Relaxed structures from a DFT study of gaseous InBr3(CO); name: tribromo(carbonyl)indium

They can include metastable forms and fragments. An ion may have rearranged or come apart. Learned potentials proposed many of the starting structures.

The neutral form of InBr3(CO) (3 Br, 1 C, 1 In and 1 O atoms, singlet), relaxed in ωB97X-D3(BJ):
6
pbc="F F F"
In 0.121 0.671 -0.682
Br 2.55 0.637 -0.56
Br -1.005 -0.621 -2.408
Br -1.111 2.388 0.523
C -0.206 -1.148 1.168
O -0.349 -1.927 1.958

The cation of InBr3(CO) (3 Br, 1 C, 1 In and 1 O atoms, charge +1, doublet), relaxed in ωB97X-D3(BJ):
6
pbc="F F F"
In 0.457 0.525 -0.494
Br 2.823 0.549 -0.489
Br -1.408 0.059 -2.101
Br -1.433 2.088 0.017
C -0.098 -1.216 1.159
O -0.341 -2.005 1.907

The anion of InBr3(CO) (3 Br, 1 C, 1 In and 1 O atoms, charge -1, doublet), relaxed in ωB97X-D3(BJ):
6
pbc="F F F"
In -0.534 1.331 0.234
Br 1.871 0.629 0.808
Br -1.343 -0.247 -1.626
Br -0.425 3.692 -0.768
C -0.105 -2.352 0.979
O 0.537 -3.053 0.373

The neutral form of InBr2(CO) (2 Br, 1 C, 1 In and 1 O atoms, doublet), relaxed in ωB97X-D3(BJ):
5
pbc="F F F"
In -0.589 0.71 1.223
Br 1.6 1.839 0.898
Br -2.356 1.054 -0.488
C 0.455 -1.44 -0.447
O 0.89 -2.163 -1.186

The cation of InBr2(CO) (2 Br, 1 C, 1 In and 1 O atoms, charge +1, singlet), relaxed in ωB97X-D3(BJ):
5
pbc="F F F"
In -0.446 1.117 0.036
Br 1.592 2.25 0.278
Br -2.709 0.552 -0.194
C 0.574 -1.442 -0.044
O 0.989 -2.477 -0.076

The anion of InBr2(CO) (2 Br, 1 C, 1 In and 1 O atoms, charge -1, singlet), relaxed in ωB97X-D3(BJ):
5
pbc="F F F"
In 0.121 -1.408 1.375
Br 1.161 -1.757 -1.087
Br 1.098 1.065 1.815
C -1.263 0.649 -0.662
O -1.115 1.45 -1.441
